Relaxed structures from a DFT study of MoF adsorbed on Mo(110)

They can include metastable forms and reference structures, such as a clean host or a free molecule. Learned potentials proposed many of the starting structures, and made any amorphous part.

A slab (FMo65), relaxed in rev-vdW-DF2 with the first 32 atoms held:
66
Lattice="10.9074 0 0 -3.6358 10.2836 0 0 0 22.5" pbc="T T F"
Mo 0 0 6
Mo 2.727 0 6
Mo 5.454 0 6
Mo 8.181 0 6
Mo -0.909 2.571 6
Mo 1.818 2.571 6
Mo 4.545 2.571 6
Mo 7.272 2.571 6
Mo -1.818 5.142 6
Mo 0.909 5.142 6
Mo 3.636 5.142 6
Mo 6.363 5.142 6
Mo -2.727 7.713 6
Mo 0 7.713 6
Mo 2.727 7.713 6
Mo 5.454 7.713 6
Mo 0.909 1.285 8.226
Mo 3.636 1.285 8.226
Mo 6.363 1.285 8.226
Mo 9.089 1.285 8.226
Mo 0 3.856 8.226
Mo 2.727 3.856 8.226
Mo 5.454 3.856 8.226
Mo 8.181 3.856 8.226
Mo -0.909 6.427 8.226
Mo 1.818 6.427 8.226
Mo 4.545 6.427 8.226
Mo 7.272 6.427 8.226
Mo -1.818 8.998 8.226
Mo 0.909 8.998 8.226
Mo 3.636 8.998 8.226
Mo 6.363 8.998 8.226
Mo 0.021 0.031 10.442
Mo 3.614 5.112 10.442
Mo 5.454 7.713 10.442
Mo 8.188 0.009 10.463
Mo 1.818 2.571 10.467
Mo 4.553 2.56 10.466
Mo 7.272 2.571 10.455
Mo 9.99 2.582 10.466
Mo 0.896 5.146 10.466
Mo 6.355 5.133 10.462
Mo 9.078 5.15 10.471
Mo -2.721 7.723 10.462
Mo 0 7.713 10.455
Mo 2.721 7.703 10.462
Mo -0.896 10.28 10.466
Mo 1.83 10.275 10.471
Mo 0.908 1.285 12.578
Mo 3.63 1.289 12.604
Mo 6.372 1.267 12.612
Mo 9.055 1.329 12.614
Mo 5.489 3.813 12.614
Mo 0.006 3.853 12.604
Mo 2.727 3.857 12.578
Mo 8.172 3.874 12.612
Mo -0.929 6.43 12.612
Mo 1.765 6.446 12.614
Mo 4.509 6.376 12.599
Mo -1.765 8.98 12.613
Mo 0.929 8.996 12.612
Mo 6.398 9.049 12.6
Mo 7.234 6.454 12.7
Mo 3.673 8.972 12.7
Mo 5.455 7.713 14.436
F 5.464 7.716 16.329

A slab (FMo65), relaxed in rev-vdW-DF2 with the first 32 atoms held:
66
Lattice="10.9074 0 0 -3.6358 10.2836 0 0 0 22.5" pbc="T T F"
Mo 0 0 6
Mo 2.727 0 6
Mo 5.454 0 6
Mo 8.181 0 6
Mo -0.909 2.571 6
Mo 1.818 2.571 6
Mo 4.545 2.571 6
Mo 7.272 2.571 6
Mo -1.818 5.142 6
Mo 0.909 5.142 6
Mo 3.636 5.142 6
Mo 6.363 5.142 6
Mo -2.727 7.713 6
Mo 0 7.713 6
Mo 2.727 7.713 6
Mo 5.454 7.713 6
Mo 0.909 1.285 8.226
Mo 3.636 1.285 8.226
Mo 6.363 1.285 8.226
Mo 9.089 1.285 8.226
Mo 0 3.856 8.226
Mo 2.727 3.856 8.226
Mo 5.454 3.856 8.226
Mo 8.181 3.856 8.226
Mo -0.909 6.427 8.226
Mo 1.818 6.427 8.226
Mo 4.545 6.427 8.226
Mo 7.272 6.427 8.226
Mo -1.818 8.998 8.226
Mo 0.909 8.998 8.226
Mo 3.636 8.998 8.226
Mo 6.363 8.998 8.226
Mo 1.81 2.577 10.448
Mo 3.659 5.161 10.434
Mo 7.261 10.256 10.434
Mo 5.449 0.003 10.461
Mo 8.176 0.007 10.47
Mo 4.549 2.577 10.466
Mo 7.27 2.574 10.458
Mo 9.999 2.564 10.476
Mo -1.809 5.135 10.472
Mo 0.916 5.144 10.476
Mo 6.371 5.141 10.458
Mo -2.723 7.705 10.458
Mo -0.003 7.713 10.458
Mo 2.719 7.715 10.47
Mo 5.453 7.713 10.469
Mo -0.913 10.278 10.466
Mo 0.921 1.278 12.627
Mo 6.344 1.278 12.619
Mo 9.052 1.285 12.597
Mo 2.739 3.848 12.627
Mo 5.479 3.834 12.617
Mo 8.141 3.86 12.605
Mo 4.539 6.41 12.577
Mo 7.27 6.429 12.601
Mo -0.925 6.463 12.605
Mo 1.807 6.463 12.597
Mo -1.789 8.982 12.617
Mo 0.91 9.018 12.619
Mo 3.636 8.998 12.6
Mo 6.378 9.01 12.577
Mo 3.679 1.255 12.655
Mo -0.061 3.899 12.765
Mo 1.577 2.741 14.412
F -0.046 3.888 14.979

A slab (FMo65), relaxed in rev-vdW-DF2 with the first 32 atoms held:
66
Lattice="10.9074 0 0 -3.6358 10.2836 0 0 0 22.5" pbc="T T F"
Mo 0 0 6
Mo 2.727 0 6
Mo 5.454 0 6
Mo 8.181 0 6
Mo -0.909 2.571 6
Mo 1.818 2.571 6
Mo 4.545 2.571 6
Mo 7.272 2.571 6
Mo -1.818 5.142 6
Mo 0.909 5.142 6
Mo 3.636 5.142 6
Mo 6.363 5.142 6
Mo -2.727 7.713 6
Mo 0 7.713 6
Mo 2.727 7.713 6
Mo 5.454 7.713 6
Mo 0.909 1.285 8.226
Mo 3.636 1.285 8.226
Mo 6.363 1.285 8.226
Mo 9.089 1.285 8.226
Mo 0 3.856 8.226
Mo 2.727 3.856 8.226
Mo 5.454 3.856 8.226
Mo 8.181 3.856 8.226
Mo -0.909 6.427 8.226
Mo 1.818 6.427 8.226
Mo 4.545 6.427 8.226
Mo 7.272 6.427 8.226
Mo -1.818 8.998 8.226
Mo 0.909 8.998 8.226
Mo 3.636 8.998 8.226
Mo 6.363 8.998 8.226
Mo 5.474 0.035 10.427
Mo 0.881 5.129 10.445
Mo 0.005 7.678 10.444
Mo 2.722 0.001 10.463
Mo 1.818 2.566 10.454
Mo 4.541 2.579 10.454
Mo 7.278 2.584 10.472
Mo 9.999 2.561 10.466
Mo 3.64 5.14 10.458
Mo 6.358 5.15 10.466
Mo 9.075 5.137 10.469
Mo -2.713 7.702 10.485
Mo 2.731 7.74 10.462
Mo 5.452 7.716 10.47
Mo -3.634 10.277 10.459
Mo 4.556 10.282 10.46
Mo 0.91 1.264 12.615
Mo 3.608 1.329 12.615
Mo 6.35 1.271 12.576
Mo 9.09 1.266 12.591
Mo 2.76 3.797 12.624
Mo 0.003 3.852 12.57
Mo 5.447 3.868 12.611
Mo 8.179 3.863 12.589
Mo 1.886 6.344 12.627
Mo 4.564 6.41 12.641
Mo 7.239 6.436 12.602
Mo -1.839 9.042 12.603
Mo 0.914 9.049 12.604
Mo 3.612 8.971 12.65
Mo 6.357 8.99 12.619
Mo -0.881 6.437 12.762
Mo 0.869 7.514 14.45
F -0.914 6.626 14.947

A slab (FMo65), relaxed in rev-vdW-DF2 with the first 32 atoms held:
66
Lattice="10.9074 0 0 -3.6358 10.2836 0 0 0 22.5" pbc="T T F"
Mo 0 0 6
Mo 2.727 0 6
Mo 5.454 0 6
Mo 8.181 0 6
Mo -0.909 2.571 6
Mo 1.818 2.571 6
Mo 4.545 2.571 6
Mo 7.272 2.571 6
Mo -1.818 5.142 6
Mo 0.909 5.142 6
Mo 3.636 5.142 6
Mo 6.363 5.142 6
Mo -2.727 7.713 6
Mo 0 7.713 6
Mo 2.727 7.713 6
Mo 5.454 7.713 6
Mo 0.909 1.285 8.226
Mo 3.636 1.285 8.226
Mo 6.363 1.285 8.226
Mo 9.089 1.285 8.226
Mo 0 3.856 8.226
Mo 2.727 3.856 8.226
Mo 5.454 3.856 8.226
Mo 8.181 3.856 8.226
Mo -0.909 6.427 8.226
Mo 1.818 6.427 8.226
Mo 4.545 6.427 8.226
Mo 7.272 6.427 8.226
Mo -1.818 8.998 8.226
Mo 0.909 8.998 8.226
Mo 3.636 8.998 8.226
Mo 6.363 8.998 8.226
Mo 6.388 5.179 10.418
Mo 8.182 -0.001 10.461
Mo 10.901 0.005 10.468
Mo 4.535 2.545 10.458
Mo 1.824 2.568 10.489
Mo 7.274 2.589 10.458
Mo 9.99 2.574 10.456
Mo -1.804 5.141 10.459
Mo 0.916 5.134 10.459
Mo 3.636 5.141 10.476
Mo -2.721 7.723 10.471
Mo 0.005 7.705 10.469
Mo 2.726 7.707 10.458
Mo 5.449 7.719 10.458
Mo -0.926 10.275 10.457
Mo 1.795 10.269 10.452
Mo 6.413 1.219 12.642
Mo 0.849 1.276 12.572
Mo 9.08 1.273 12.643
Mo -0.009 3.844 12.622
Mo 8.199 3.832 12.632
Mo 5.491 3.915 12.578
Mo -0.908 6.419 12.591
Mo 1.839 6.369 12.622
Mo 7.266 6.424 12.573
Mo 4.525 6.474 12.624
Mo -1.81 9.005 12.593
Mo 0.91 9.021 12.594
Mo 3.651 8.95 12.621
Mo 6.357 8.998 12.607
Mo 3.707 1.286 12.712
Mo 2.638 3.896 12.691
Mo 5.216 2.487 14.419
F 3.08 2.449 14.553
